Relaxed crystal structures

ScTiCo2H6 (Amm2), relaxed in r2SCAN:
{"group": "Amm2", "cell": {"a": 4.304, "b": 3.328, "c": 10.298}, "sites": [["Sc", "2a", 0, 0, 0], ["Ti", "2b", 0.5, 0, 0.2675], ["Co", "2a", 0, 0, 0.7165], ["Co", "2b", 0.5, 0, 0.56], ["H", "2a", 0, 0, 0.2132], ["H", "2b", 0.5, 0, 0.0732], ["H", "4c", 0.2608, 0, 0.4415], ["H", "4c", 0.2723, 0, 0.8204]]}

TiMn2Co4Si (P4/mmm), relaxed in r2SCAN:
{"group": "P4/mmm", "cell": {"a": 4.03, "c": 5.735}, "sites": [["Ti", "1a", 0, 0, 0], ["Si", "1d", 0.5, 0.5, 0.5], ["Mn", "1c", 0.5, 0.5, 0], ["Mn", "1b", 0, 0, 0.5], ["Co", "4i", 0, 0.5, 0.2566]]}

TiFe3Co4 (Im-3m), relaxed in r2SCAN:
{"group": "Im-3m", "cell": {"a": 5.741}, "sites": [["Ti", "2a", 0, 0, 0], ["Fe", "6b", 0, 0.5, 0.5], ["Co", "8c", 0.25, 0.25, 0.25]]}

TiMn3Co4 (Im-3m), relaxed in r2SCAN:
{"group": "Im-3m", "cell": {"a": 5.766}, "sites": [["Ti", "2a", 0, 0, 0], ["Mn", "6b", 0, 0.5, 0.5], ["Co", "8c", 0.25, 0.25, 0.25]]}

TiFe4Co5 (P4/m), relaxed in r2SCAN:
{"group": "P4/m", "cell": {"a": 6.404, "c": 2.879}, "sites": [["Ti", "1a", 0, 0, 0], ["Fe", "4j", 0.2026, 0.3984, 0], ["Co", "1d", 0.5, 0.5, 0.5], ["Co", "4k", 0.3088, 0.1015, 0.5]]}

TiFe3Co4 (P4/mmm), relaxed in r2SCAN:
{"group": "P4/mmm", "cell": {"a": 5.745, "c": 2.884}, "sites": [["Ti", "1a", 0, 0, 0], ["Fe", "1c", 0.5, 0.5, 0], ["Fe", "2f", 0, 0.5, 0], ["Co", "4k", 0.2554, 0.2554, 0.5]]}
